Relaxed structures from a DFT study of these cases:
- tricarbonyl(trimethylenemethane)ruthenium adsorbed on a full inhibitor layer of 1,3-dimethylimidazol-2-ylidene (bound by IMe + H* → C5H9N2*; 0.7 per nm²) on amorphous SiO2 with 4.1 OH per nm²
- the reaction O-H* + Ru(tmm)(CO)3 → O-Ru(CO)3(tmm·H)* (Ru(tmm)(CO)3 = tricarbonyl(trimethylenemethane)ruthenium) at a full inhibitor layer of 1,3-dimethylimidazol-2-ylidene (bound by IMe + H* → C5H9N2*; 0.7 per nm²) on amorphous SiO2 with 4.1 OH per nm²
- the reaction Ru(tmm)(CO)3 → Ru(tmm)(CO)2* + CO (Ru(tmm)(CO)3 = tricarbonyl(trimethylenemethane)ruthenium) at a full inhibitor layer of 1,3-dimethylimidazol-2-ylidene (bound by IMe + H* → C5H9N2*; 0.7 per nm²) on amorphous SiO2 with 4.1 OH per nm²

They can include metastable forms and reference structures, such as a clean host or a free molecule. Learned potentials proposed many of the starting structures, and made any amorphous part.

A slab (C12H26N2O63RuSi29), relaxed in r2SCAN+rVV10 with the first 34 atoms held:
133
Lattice="12.0481 0 0 -0.1842 12.0409 0 0 0 27.5" pbc="T T F"
H 6.495 8.504 6
H 1.397 2.37 6.221
H 5.891 4.253 6.189
H 11.44 11.547 6.235
O 0.269 11.591 6.618
O 0.771 2.226 6.933
O 8.161 3.645 7.092
H 10.633 4.226 7.212
Si 6.606 3.958 7.436
Si 6.571 8.685 7.449
Si 0.771 0.764 7.654
O 7.192 10.182 7.743
H 2.94 4.14 7.884
Si 9.444 3.98 8.027
O 5.941 2.668 8.148
O 7.549 7.546 8.092
O 5.076 8.57 8.086
O 2.237 0.405 8.21
O 6.488 5.182 8.481
O 9.145 0.083 8.704
O 11.695 0.874 8.784
O 9.067 5.368 8.81
O 3.884 10.753 8.875
O 9.703 2.679 8.951
Si 7.654 6.183 8.968
Si 7.948 10.878 9
Si 3.326 0.06 9.347
Si 10.2 1.178 9.301
Si 4.285 9.267 9.312
O 8.806 9.659 9.647
O 2.968 8.441 9.835
O 6.863 11.426 10.101
O 5.329 9.28 10.562
O 2.308 11.819 10.685
Si 3.023 4.295 9.33
O 3.025 5.89 9.462
O 4.468 1.165 9.661
Si 5.369 2.511 9.666
O 4.389 3.744 9.996
O 1.815 3.592 10.157
O 7.309 6.426 10.529
Si 2.847 7.02 10.57
O 6.539 2.613 10.791
O 10.367 1.102 10.9
Si 9.184 9.462 11.219
O 1.399 6.781 11.261
O 10.663 10.009 11.508
O 11.737 3.28 11.553
O 4.125 7.029 11.588
Si 1.3 3.316 11.669
O 8.999 7.947 11.706
Si 7.113 11.495 11.706
O 9.049 3.183 11.773
Si 10.457 2.367 11.918
Si 4.973 8.397 11.91
O 8.003 0.857 12.004
Si 7.622 2.424 11.988
Si 7.664 7.055 11.974
Si 2.007 0.287 12.137
O 8.157 10.342 12.108
O 1.968 1.927 12.234
O 0.324 11.813 12.356
O 6.408 7.977 12.497
O 1.695 4.583 12.644
Si 1.149 6.133 12.734
O 5.875 11.376 12.745
Si 11.423 10.597 12.803
O 3.989 9.26 12.855
O 7.925 5.986 13.134
H 4.52 4.869 13.295
O 11.698 6.177 13.328
O 0.265 9.355 13.329
O 2.755 11.616 13.265
O 10.732 1.83 13.407
O 7.086 2.728 13.476
O 1.964 7.186 13.69
O 10.387 11.237 13.895
Si 3.377 10.278 13.953
H 4.388 3.371 14.252
C 4.666 4.422 14.279
Si 1.159 8.463 14.342
Si 5.963 11.318 14.397
Si 10.294 0.705 14.481
H 5.707 4.506 14.578
H 8.02 10.433 14.557
Si 8.284 6.284 14.735
O 9.657 7.215 14.67
O 8.736 0.965 14.791
Si 11.142 6.615 14.832
Si 7.387 1.903 14.88
O 2.3 9.477 14.884
O 7.126 10.293 14.888
O 4.577 10.693 14.937
O 6.22 0.768 14.997
H 7.097 8.173 15.108
H 2.076 3.862 15.27
N 3.831 5.102 15.263
O 7.09 7.235 15.349
O 0.128 7.783 15.392
O 8.542 4.976 15.557
H 1.909 1.055 15.669
H 3.714 1.46 15.727
C 2.566 4.737 15.657
O 11.21 0.816 15.814
O 11.165 5.361 15.845
H 5.135 6.724 15.788
H 7.819 3.811 15.939
H 10.231 5.013 15.924
C 4.176 6.225 15.89
O 7.337 2.894 16.109
C 2.843 1.046 16.222
H 11.062 1.576 16.386
C 2.143 5.67 16.552
N 3.158 6.589 16.675
H 1.203 5.763 17.066
C 3.053 0.003 17.181
H 3.911 8.45 17.224
H 0.748 11.616 17.352
H 5.116 0.575 17.522
H 2.176 8.224 17.505
C 3.152 7.746 17.559
O 11.936 2.954 17.92
C 1.694 11.629 17.88
C 4.23 0.149 17.977
C 0.925 2.507 18.13
C 3.724 3.213 18.339
O 4.401 4.137 18.325
Ru 2.612 1.656 18.364
H 3.359 7.429 18.58
H 1.797 10.94 18.71
H 4.206 11.508 18.803
C 2.553 1.47 20.27
O 2.526 1.312 21.403

A slab (C12H26N2O63RuSi29), relaxed in r2SCAN+rVV10 with the first 34 atoms held:
133
Lattice="12.0481 0 0 -0.1842 12.0409 0 0 0 27.5" pbc="T T F"
H 6.495 8.504 6
H 1.397 2.37 6.221
H 5.891 4.253 6.189
H 11.44 11.547 6.235
O 0.269 11.591 6.618
O 0.771 2.226 6.933
O 8.161 3.645 7.092
H 10.633 4.226 7.212
Si 6.606 3.958 7.436
Si 6.571 8.685 7.449
Si 0.771 0.764 7.654
O 7.192 10.182 7.743
H 2.94 4.14 7.884
Si 9.444 3.98 8.027
O 5.941 2.668 8.148
O 7.549 7.546 8.092
O 5.076 8.57 8.086
O 2.237 0.405 8.21
O 6.488 5.182 8.481
O 9.145 0.083 8.704
O 11.695 0.874 8.784
O 9.067 5.368 8.81
O 3.884 10.753 8.875
O 9.703 2.679 8.951
Si 7.654 6.183 8.968
Si 7.948 10.878 9
Si 3.326 0.06 9.347
Si 10.2 1.178 9.301
Si 4.285 9.267 9.312
O 8.806 9.659 9.647
O 2.968 8.441 9.835
O 6.863 11.426 10.101
O 5.329 9.28 10.562
O 2.308 11.819 10.685
Si 3.022 4.296 9.33
O 3.034 5.893 9.457
O 4.469 1.164 9.661
Si 5.369 2.511 9.665
O 4.386 3.742 9.997
O 1.812 3.603 10.159
O 7.309 6.426 10.529
Si 2.849 7.019 10.568
O 6.541 2.614 10.788
O 10.366 1.103 10.9
Si 9.184 9.462 11.219
O 1.4 6.774 11.254
O 10.664 10.007 11.505
O 11.737 3.28 11.558
O 4.125 7.029 11.588
Si 1.3 3.32 11.671
O 8.997 7.947 11.709
Si 7.113 11.496 11.706
O 9.049 3.182 11.78
Si 10.458 2.365 11.921
Si 4.972 8.397 11.91
O 8.002 0.858 12.003
Si 7.62 2.424 11.987
Si 7.662 7.055 11.975
Si 2.005 0.29 12.135
O 8.157 10.343 12.108
O 1.97 1.929 12.227
O 0.32 11.817 12.349
O 6.406 7.976 12.499
O 1.696 4.585 12.649
Si 1.152 6.136 12.731
O 5.875 11.378 12.745
Si 11.424 10.599 12.799
O 3.989 9.263 12.854
O 7.923 5.985 13.136
H 4.346 4.788 13.297
O 11.702 6.172 13.326
O 0.269 9.361 13.327
O 2.747 11.619 13.267
O 10.734 1.825 13.409
O 7.074 2.728 13.473
O 1.964 7.197 13.681
O 10.387 11.238 13.89
Si 3.373 10.279 13.951
H 4.132 3.334 14.308
C 4.505 4.356 14.285
Si 1.157 8.467 14.343
Si 5.962 11.315 14.398
Si 10.284 0.702 14.479
H 5.565 4.358 14.527
H 8.015 10.42 14.542
Si 8.295 6.276 14.733
O 9.668 7.201 14.669
O 8.726 0.967 14.785
Si 11.154 6.608 14.833
Si 7.377 1.903 14.875
O 2.3 9.481 14.887
O 7.123 10.285 14.881
O 4.569 10.703 14.933
O 6.216 0.765 15
H 7.12 8.174 15.126
N 3.79 5.135 15.29
H 1.903 4.11 15.392
O 7.116 7.235 15.362
O 0.128 7.783 15.387
H 3.856 1.202 15.554
O 8.549 4.964 15.553
H 2.014 1.073 15.677
C 2.513 4.92 15.749
H 5.292 6.614 15.741
O 11.172 0.822 15.832
O 11.186 5.351 15.844
H 7.823 3.821 15.92
H 10.255 5 15.918
C 4.294 6.21 15.895
C 2.959 1.322 16.148
O 7.333 2.9 16.102
H 10.848 1.45 16.482
C 2.249 5.89 16.664
N 3.371 6.683 16.736
C 2.96 2.265 17.222
H 1.358 6.089 17.232
H 5.134 2.356 17.34
H 2.808 8.614 17.295
H 4.542 8.257 17.416
H 0.849 1.98 17.614
C 3.542 7.862 17.574
O 0.87 10.321 17.821
O 5.496 10.785 17.815
C 4.208 2.426 17.9
C 4.542 11.405 17.94
C 1.669 11.125 17.984
C 1.804 2.212 18.066
Ru 3.172 0.45 18.209
H 3.416 7.587 18.621
H 4.234 3.036 18.795
H 1.779 2.825 18.959
C 3.258 0.403 20.116
O 3.297 0.409 21.26

A slab (C5H20N2O60Si29), relaxed in r2SCAN+rVV10 with the first 34 atoms held:
116
Lattice="12.0481 0 0 -0.1842 12.0409 0 0 0 25" pbc="T T F"
H 6.495 8.504 6
H 1.397 2.37 6.221
H 5.891 4.253 6.189
H 11.44 11.547 6.235
O 0.269 11.591 6.618
O 0.771 2.226 6.933
O 8.161 3.645 7.092
H 10.633 4.226 7.212
Si 6.606 3.958 7.436
Si 6.571 8.685 7.449
Si 0.771 0.764 7.654
O 7.192 10.182 7.744
H 2.94 4.14 7.884
Si 9.444 3.98 8.027
O 5.941 2.668 8.148
O 7.549 7.546 8.092
O 5.076 8.57 8.086
O 2.237 0.405 8.21
O 6.488 5.182 8.481
O 9.145 0.083 8.704
O 11.695 0.874 8.784
O 9.067 5.368 8.81
O 3.884 10.753 8.875
O 9.703 2.679 8.951
Si 7.654 6.183 8.968
Si 7.948 10.878 9.001
Si 3.326 0.06 9.347
Si 10.2 1.178 9.301
Si 4.285 9.267 9.312
O 8.806 9.659 9.647
O 2.968 8.441 9.835
O 6.863 11.426 10.101
O 5.329 9.28 10.562
O 2.308 11.819 10.685
Si 3.025 4.297 9.33
O 3.037 5.892 9.463
O 4.469 1.164 9.66
Si 5.37 2.509 9.666
O 4.389 3.741 9.997
O 1.813 3.599 10.153
O 7.309 6.423 10.53
Si 2.85 7.021 10.572
O 6.541 2.61 10.79
O 10.371 1.1 10.899
Si 9.182 9.463 11.22
O 1.4 6.776 11.258
O 11.737 3.282 11.55
O 10.663 10.006 11.505
O 4.123 7.035 11.594
Si 1.3 3.317 11.665
O 9 7.946 11.704
Si 7.111 11.496 11.708
O 9.053 3.183 11.759
Si 10.459 2.366 11.914
Si 4.975 8.4 11.913
O 8.008 0.855 12.003
Si 7.629 2.423 11.983
Si 7.665 7.055 11.974
Si 2.004 0.288 12.135
O 8.152 10.339 12.108
O 1.965 1.927 12.224
O 0.323 11.807 12.351
O 6.409 7.976 12.497
O 1.7 4.582 12.642
Si 1.156 6.131 12.733
O 5.871 11.385 12.746
Si 11.421 10.594 12.802
O 4.002 9.269 12.864
O 7.932 5.994 13.141
H 4.276 4.528 13.224
O 11.708 6.169 13.336
O 0.259 9.349 13.333
O 2.75 11.624 13.268
O 10.729 1.83 13.403
O 7.106 2.738 13.472
O 1.972 7.189 13.683
O 10.379 11.236 13.885
Si 3.378 10.289 13.955
C 4.624 4.274 14.225
H 5.675 4.525 14.329
Si 1.164 8.462 14.339
H 4.494 3.21 14.408
Si 5.954 11.339 14.401
Si 10.295 0.703 14.478
H 8.006 10.447 14.563
Si 8.302 6.305 14.736
O 9.68 7.225 14.668
O 8.739 0.969 14.796
Si 11.159 6.612 14.84
Si 7.396 1.915 14.88
O 2.302 9.48 14.879
O 7.111 10.304 14.89
O 4.564 10.724 14.946
O 6.223 0.789 14.989
H 7.119 8.205 15.106
N 3.859 5.021 15.216
O 7.114 7.267 15.346
H 2.078 3.827 15.367
O 0.151 7.773 15.399
O 8.555 5.003 15.57
H 5.225 6.639 15.609
C 2.611 4.701 15.696
O 11.216 0.801 15.805
C 4.261 6.162 15.774
H 7.832 3.833 15.927
H 10.224 5.027 15.923
O 11.167 5.359 15.856
O 7.353 2.915 16.101
H 11.035 1.523 16.409
C 2.258 5.68 16.571
N 3.299 6.58 16.6
H 4.141 8.431 17.033
H 1.351 5.822 17.131
C 3.373 7.774 17.431
H 2.414 8.287 17.398
H 3.613 7.496 18.457

A slab (C12H26N2O63RuSi29), relaxed in r2SCAN+rVV10 with the first 34 atoms held:
133
Lattice="12.0481 0 0 -0.1842 12.0409 0 0 0 27.5" pbc="T T F"
H 6.495 8.504 6
H 1.397 2.37 6.221
H 5.891 4.253 6.189
H 11.44 11.547 6.235
O 0.269 11.591 6.618
O 0.771 2.226 6.933
O 8.161 3.645 7.092
H 10.633 4.226 7.212
Si 6.606 3.958 7.436
Si 6.571 8.685 7.449
Si 0.771 0.764 7.654
O 7.192 10.182 7.743
H 2.94 4.14 7.884
Si 9.444 3.98 8.027
O 5.941 2.668 8.148
O 7.549 7.546 8.092
O 5.076 8.57 8.086
O 2.237 0.405 8.21
O 6.488 5.182 8.481
O 9.145 0.083 8.704
O 11.695 0.874 8.784
O 9.067 5.368 8.81
O 3.884 10.753 8.875
O 9.703 2.679 8.951
Si 7.654 6.183 8.968
Si 7.948 10.878 9
Si 3.326 0.06 9.347
Si 10.2 1.178 9.301
Si 4.285 9.267 9.312
O 8.806 9.659 9.647
O 2.968 8.441 9.835
O 6.863 11.426 10.101
O 5.329 9.28 10.562
O 2.308 11.819 10.685
Si 3.021 4.299 9.327
O 3.049 5.893 9.467
O 4.469 1.162 9.663
Si 5.364 2.511 9.661
O 4.378 3.736 9.996
O 1.8 3.601 10.138
O 7.297 6.421 10.527
Si 2.857 7.023 10.572
O 6.535 2.629 10.778
O 10.36 1.115 10.902
Si 9.207 9.442 11.205
O 1.406 6.772 11.254
O 11.729 3.313 11.545
O 10.7 9.958 11.473
O 4.122 7.055 11.604
Si 1.295 3.33 11.653
O 9.004 7.927 11.689
Si 7.131 11.46 11.737
O 9.035 3.188 11.77
Si 10.452 2.39 11.906
Si 4.977 8.421 11.924
O 7.958 0.861 12.009
Si 7.605 2.43 11.978
Si 7.659 7.058 11.968
Si 1.968 0.298 12.108
O 8.223 10.347 12.096
O 1.936 1.931 12.216
O 0.296 11.802 12.294
O 6.414 7.991 12.495
O 1.744 4.575 12.629
Si 1.185 6.117 12.727
Si 11.419 10.581 12.772
O 4.006 9.291 12.881
O 5.992 11.242 12.878
O 7.91 5.991 13.136
O 2.69 11.634 13.247
O 11.742 6.104 13.333
O 10.736 1.861 13.397
O 0.232 9.342 13.356
O 7.057 2.765 13.46
H 4.52 5.686 13.563
O 1.98 7.192 13.676
O 10.403 11.27 13.841
Si 3.335 10.312 13.94
H 5.756 4.575 14.206
Si 1.154 8.45 14.345
Si 10.266 0.713 14.431
C 4.926 5.228 14.464
Si 5.964 11.285 14.547
O 9.719 7.175 14.617
H 4.561 2.424 14.715
Si 8.295 6.333 14.718
O 8.716 0.994 14.753
Si 11.182 6.546 14.827
Si 7.373 1.926 14.854
O 2.269 9.496 14.87
O 4.434 10.87 14.948
O 6.189 0.82 14.977
C 3.825 3.103 15.117
N 3.886 4.433 15.107
H 5.269 6 15.149
H 7.217 8.321 15.057
O 7.192 7.383 15.315
O 0.162 7.712 15.395
O 6.941 10.335 15.373
H 1.381 1.144 15.46
O 8.501 5.051 15.601
H 3.103 0.703 15.662
N 2.708 2.736 15.748
C 2.777 4.93 15.748
H 9.149 10.665 15.742
O 11.137 0.845 15.806
O 11.131 5.294 15.843
H 7.802 3.857 15.916
H 10.168 5.018 15.913
H 2.614 5.986 15.855
H 9.574 8.97 15.926
C 2.304 1.36 15.994
O 7.348 2.922 16.084
C 2.03 3.865 16.144
H 10.876 1.581 16.366
C 9.549 9.931 16.43
H 1.073 3.831 16.635
O 4.374 8.023 16.654
H 10.568 10.223 16.698
C 5.152 8.806 16.933
H 2.142 1.221 17.062
H 8.356 7.798 17.539
Ru 6.458 10.118 17.494
C 5.349 11.68 17.528
H 8.821 0.006 17.743
C 8.732 9.905 17.672
O 4.868 0.538 17.757
C 8.182 8.694 18.121
C 8.316 11.139 18.24
H 7.965 8.536 19.171
C 5.99 9.87 19.269
H 8.169 11.231 19.311
O 5.668 9.727 20.358

A slab (C12H26N2O63RuSi29), relaxed in r2SCAN+rVV10 with the first 34 atoms held:
133
Lattice="12.0481 0 0 -0.1842 12.0409 0 0 0 27.5" pbc="T T F"
H 6.495 8.504 6
H 1.397 2.37 6.221
H 5.891 4.253 6.189
H 11.44 11.547 6.235
O 0.269 11.591 6.618
O 0.771 2.226 6.933
O 8.161 3.645 7.092
H 10.633 4.226 7.212
Si 6.606 3.958 7.436
Si 6.571 8.685 7.449
Si 0.771 0.764 7.654
O 7.192 10.182 7.743
H 2.94 4.14 7.884
Si 9.444 3.98 8.027
O 5.941 2.668 8.148
O 7.549 7.546 8.092
O 5.076 8.57 8.086
O 2.237 0.405 8.21
O 6.488 5.182 8.481
O 9.145 0.083 8.704
O 11.695 0.874 8.784
O 9.067 5.368 8.81
O 3.884 10.753 8.875
O 9.703 2.679 8.951
Si 7.654 6.183 8.968
Si 7.948 10.878 9
Si 3.326 0.06 9.347
Si 10.2 1.178 9.301
Si 4.285 9.267 9.312
O 8.806 9.659 9.647
O 2.968 8.441 9.835
O 6.863 11.426 10.101
O 5.329 9.28 10.562
O 2.308 11.819 10.685
Si 3.02 4.294 9.332
O 3.017 5.89 9.467
O 4.468 1.165 9.662
Si 5.369 2.512 9.665
O 4.389 3.746 9.993
O 1.815 3.59 10.16
O 7.315 6.42 10.534
Si 2.844 7.022 10.574
O 6.545 2.613 10.785
O 10.367 1.102 10.901
Si 9.192 9.465 11.217
O 1.399 6.788 11.276
O 10.674 10.002 11.501
O 11.739 3.285 11.558
O 4.125 7.033 11.587
Si 1.304 3.32 11.675
O 9.003 7.949 11.709
Si 7.113 11.489 11.705
O 9.053 3.177 11.779
Si 10.464 2.364 11.922
Si 4.971 8.4 11.91
O 7.99 0.854 12.018
Si 7.621 2.424 11.987
Si 7.664 7.065 11.972
Si 2.003 0.288 12.136
O 8.164 10.342 12.105
O 1.961 1.925 12.232
O 0.329 11.796 12.372
O 6.407 7.979 12.495
O 1.712 4.586 12.645
Si 1.163 6.132 12.749
O 5.87 11.345 12.733
Si 11.411 10.589 12.813
O 3.989 9.265 12.856
O 7.939 6.014 13.153
O 2.764 11.638 13.268
O 10.745 1.827 13.409
O 11.716 6.156 13.359
O 0.232 9.34 13.362
O 7.086 2.749 13.472
H 4.299 5.476 13.643
O 1.973 7.191 13.704
Si 3.373 10.285 13.947
O 10.348 11.242 13.869
H 5.582 4.417 14.284
Si 1.162 8.465 14.363
Si 5.957 11.312 14.385
Si 10.291 0.714 14.485
C 4.735 5.047 14.545
H 8.018 10.449 14.585
Si 8.282 6.36 14.734
O 9.701 7.179 14.728
O 8.731 0.974 14.804
O 6.207 0.778 14.937
Si 7.384 1.913 14.878
Si 11.193 6.589 14.875
O 2.287 9.509 14.876
O 7.117 10.296 14.894
O 4.56 10.725 14.937
H 4.564 2.252 14.986
N 3.738 4.228 15.225
H 5.061 5.844 15.21
H 7.085 8.233 15.175
C 3.78 2.901 15.341
O 7.117 7.287 15.373
O 0.161 7.764 15.421
O 8.541 5.033 15.574
O 11.222 0.903 15.79
H 7.94 4.219 15.764
C 2.591 4.686 15.83
O 11.275 5.334 15.883
H 2.352 5.734 15.866
H 3.211 0.489 16.021
H 1.45 0.822 15.979
N 2.695 2.5 16.006
O 7.273 2.959 16.043
H 10.393 4.958 16.065
C 1.931 3.601 16.316
C 2.411 1.123 16.393
H 10.833 0.653 16.643
H 0.989 3.526 16.829
C 4.334 7.882 16.882
H 5.087 1.28 17.408
H 2.381 1.058 17.48
O 4.832 8.701 17.471
H 5.003 3.71 17.875
O 9.7 0.361 18.095
C 8.86 1.172 18.069
Ru 7.546 2.467 18.164
C 5.722 1.158 18.278
C 8.771 3.849 18.535
H 5.908 0.14 18.596
C 5.636 3.539 18.741
O 9.526 4.666 18.832
C 5.789 2.213 19.236
H 5.767 4.374 19.416
C 6.866 2.067 20.186
H 7.098 1.073 20.55
H 7.044 2.871 20.889

A slab (C11H26N2O62RuSi29), relaxed in r2SCAN+rVV10 with the first 34 atoms held:
131
Lattice="12.0481 0 0 -0.1842 12.0409 0 0 0 27.5" pbc="T T F"
H 6.495 8.504 6
H 1.397 2.37 6.221
H 5.891 4.253 6.189
H 11.44 11.547 6.235
O 0.269 11.591 6.618
O 0.771 2.226 6.933
O 8.161 3.645 7.092
H 10.633 4.226 7.212
Si 6.606 3.958 7.436
Si 6.571 8.685 7.449
Si 0.771 0.764 7.654
O 7.192 10.182 7.743
H 2.94 4.14 7.884
Si 9.444 3.98 8.027
O 5.941 2.668 8.148
O 7.549 7.546 8.092
O 5.076 8.57 8.086
O 2.237 0.405 8.21
O 6.488 5.182 8.481
O 9.145 0.083 8.704
O 11.695 0.874 8.784
O 9.067 5.368 8.81
O 3.884 10.753 8.875
O 9.703 2.679 8.951
Si 7.654 6.183 8.968
Si 7.948 10.878 9
Si 3.326 0.06 9.347
Si 10.2 1.178 9.301
Si 4.285 9.267 9.312
O 8.806 9.659 9.647
O 2.968 8.441 9.835
O 6.863 11.426 10.101
O 5.329 9.28 10.562
O 2.308 11.819 10.685
Si 3.021 4.294 9.332
O 3.018 5.89 9.467
O 4.468 1.165 9.662
Si 5.369 2.512 9.665
O 4.39 3.746 9.993
O 1.816 3.589 10.16
O 7.315 6.422 10.532
Si 2.845 7.022 10.575
O 6.544 2.613 10.786
O 10.364 1.102 10.901
Si 9.19 9.465 11.217
O 1.4 6.789 11.275
O 10.672 10.003 11.501
O 11.739 3.284 11.556
O 4.125 7.033 11.589
Si 1.303 3.319 11.675
O 9.003 7.95 11.709
Si 7.112 11.49 11.705
O 9.051 3.178 11.78
Si 10.463 2.365 11.921
Si 4.973 8.4 11.91
O 7.987 0.856 12.021
Si 7.619 2.426 11.99
Si 7.665 7.064 11.97
Si 2.004 0.287 12.136
O 8.163 10.344 12.105
O 1.96 1.923 12.234
O 0.328 11.797 12.371
O 6.409 7.978 12.496
O 1.709 4.585 12.645
Si 1.159 6.13 12.746
O 5.867 11.346 12.731
Si 11.41 10.591 12.812
O 3.991 9.263 12.858
O 7.941 6.009 13.147
O 2.761 11.632 13.268
O 10.746 1.829 13.408
O 11.71 6.16 13.352
O 0.231 9.342 13.36
O 7.082 2.753 13.474
O 1.968 7.185 13.707
H 4.265 5.619 13.879
Si 3.374 10.281 13.949
O 10.347 11.244 13.869
H 5.525 4.464 14.385
Si 1.159 8.465 14.361
Si 5.956 11.312 14.384
Si 10.291 0.717 14.483
H 8.014 10.438 14.563
C 4.696 5.082 14.723
Si 8.28 6.347 14.73
O 9.695 7.174 14.729
O 8.731 0.979 14.803
O 6.206 0.777 14.938
Si 7.381 1.914 14.878
Si 11.188 6.588 14.869
O 2.287 9.502 14.876
O 7.117 10.297 14.89
O 4.559 10.725 14.939
H 4.592 2.272 15.1
H 7.06 8.203 15.184
N 3.681 4.213 15.312
C 3.766 2.888 15.418
O 7.107 7.256 15.374
O 0.155 7.763 15.417
H 5.053 5.789 15.469
O 8.55 5.016 15.561
O 11.224 0.907 15.788
H 7.942 4.209 15.762
H 1.472 0.724 15.934
C 2.484 4.621 15.855
O 11.277 5.33 15.873
H 2.195 5.656 15.883
H 3.242 0.445 16.025
N 2.661 2.439 16.016
O 7.265 2.956 16.047
H 10.396 4.952 16.054
C 1.84 3.507 16.292
C 2.411 1.049 16.379
H 10.839 0.643 16.638
H 0.873 3.39 16.749
H 2.349 0.971 17.464
H 5.083 1.294 17.451
H 5.025 3.724 17.916
O 9.7 0.339 18.083
C 8.867 1.158 18.06
Ru 7.565 2.464 18.165
C 5.733 1.169 18.309
C 8.805 3.837 18.513
H 5.916 0.149 18.626
C 5.671 3.55 18.77
O 9.569 4.651 18.798
C 5.823 2.224 19.265
H 5.819 4.386 19.441
C 6.913 2.072 20.198
H 7.143 1.077 20.56
H 7.108 2.876 20.897

A slab (C5H20N2O60Si29), relaxed in r2SCAN+rVV10 with the first 34 atoms held:
116
Lattice="12.0481 0 0 -0.1842 12.0409 0 0 0 25" pbc="T T F"
H 6.495 8.504 6
H 1.397 2.37 6.221
H 5.891 4.253 6.189
H 11.44 11.547 6.236
O 0.269 11.591 6.618
O 0.771 2.226 6.933
O 8.161 3.645 7.092
H 10.633 4.226 7.212
Si 6.606 3.958 7.436
Si 6.571 8.685 7.449
Si 0.771 0.764 7.654
O 7.192 10.182 7.744
H 2.94 4.14 7.884
Si 9.444 3.98 8.027
O 5.941 2.668 8.148
O 7.549 7.546 8.092
O 5.076 8.57 8.086
O 2.237 0.405 8.21
O 6.488 5.182 8.481
O 9.145 0.083 8.704
O 11.695 0.874 8.784
O 9.067 5.368 8.81
O 3.884 10.753 8.875
O 9.703 2.679 8.951
Si 7.654 6.183 8.968
Si 7.948 10.878 9.001
Si 3.326 0.06 9.347
Si 10.2 1.178 9.301
Si 4.285 9.267 9.312
O 8.806 9.659 9.647
O 2.968 8.441 9.835
O 6.863 11.426 10.101
O 5.329 9.28 10.562
O 2.308 11.819 10.685
Si 3.02 4.294 9.33
O 3.027 5.89 9.469
O 4.47 1.164 9.659
Si 5.367 2.512 9.665
O 4.385 3.742 9.994
O 1.808 3.59 10.147
O 7.311 6.419 10.532
Si 2.849 7.023 10.574
O 6.537 2.622 10.791
O 10.364 1.101 10.899
Si 9.18 9.462 11.22
O 1.401 6.791 11.267
O 11.731 3.284 11.545
O 10.667 9.99 11.499
O 4.123 7.039 11.597
Si 1.295 3.313 11.66
O 8.995 7.947 11.709
Si 7.112 11.501 11.709
O 9.049 3.188 11.772
Si 10.455 2.367 11.913
Si 4.975 8.404 11.915
O 8.001 0.865 11.994
Si 7.62 2.432 11.986
Si 7.663 7.053 11.975
Si 1.998 0.285 12.134
O 8.155 10.347 12.107
O 1.953 1.922 12.219
O 0.316 11.799 12.337
O 6.41 7.976 12.498
O 1.696 4.579 12.63
Si 1.156 6.124 12.73
Si 11.432 10.575 12.791
O 5.878 11.398 12.757
O 4.01 9.273 12.873
O 7.93 5.994 13.148
O 11.706 6.164 13.324
O 0.278 9.335 13.317
O 2.735 11.615 13.268
O 10.734 1.826 13.4
O 7.098 2.736 13.482
O 1.972 7.163 13.705
H 4.247 5.345 13.765
O 10.396 11.208 13.883
Si 3.373 10.289 13.961
Si 1.163 8.452 14.345
Si 5.948 11.349 14.413
Si 10.314 0.679 14.459
H 4.823 3.854 14.537
H 7.996 10.461 14.602
C 4.17 4.716 14.651
Si 8.289 6.333 14.733
O 9.69 7.203 14.673
O 8.747 0.913 14.752
H 3.139 4.391 14.78
Si 11.17 6.595 14.835
Si 7.434 1.892 14.868
O 2.307 9.464 14.882
O 7.094 10.301 14.903
O 4.551 10.749 14.95
O 6.239 0.795 15.018
H 7.075 8.229 15.053
O 7.143 7.313 15.357
O 0.143 7.765 15.394
O 8.504 5.048 15.623
H 3.357 7.211 15.644
O 11.229 0.787 15.788
H 7.979 3.892 15.837
O 11.185 5.328 15.832
N 4.602 5.477 15.815
H 10.256 5.004 15.935
O 7.508 2.908 16.078
C 4.13 6.711 16.196
H 11.231 1.623 16.258
H 6.156 4.196 16.571
C 5.576 5.111 16.644
C 4.843 7.086 17.287
N 5.733 6.072 17.552
H 4.816 7.991 17.867
H 7.5 6.94 18.209
H 7.383 5.19 18.439
C 6.835 6.127 18.497
H 6.454 6.28 19.505
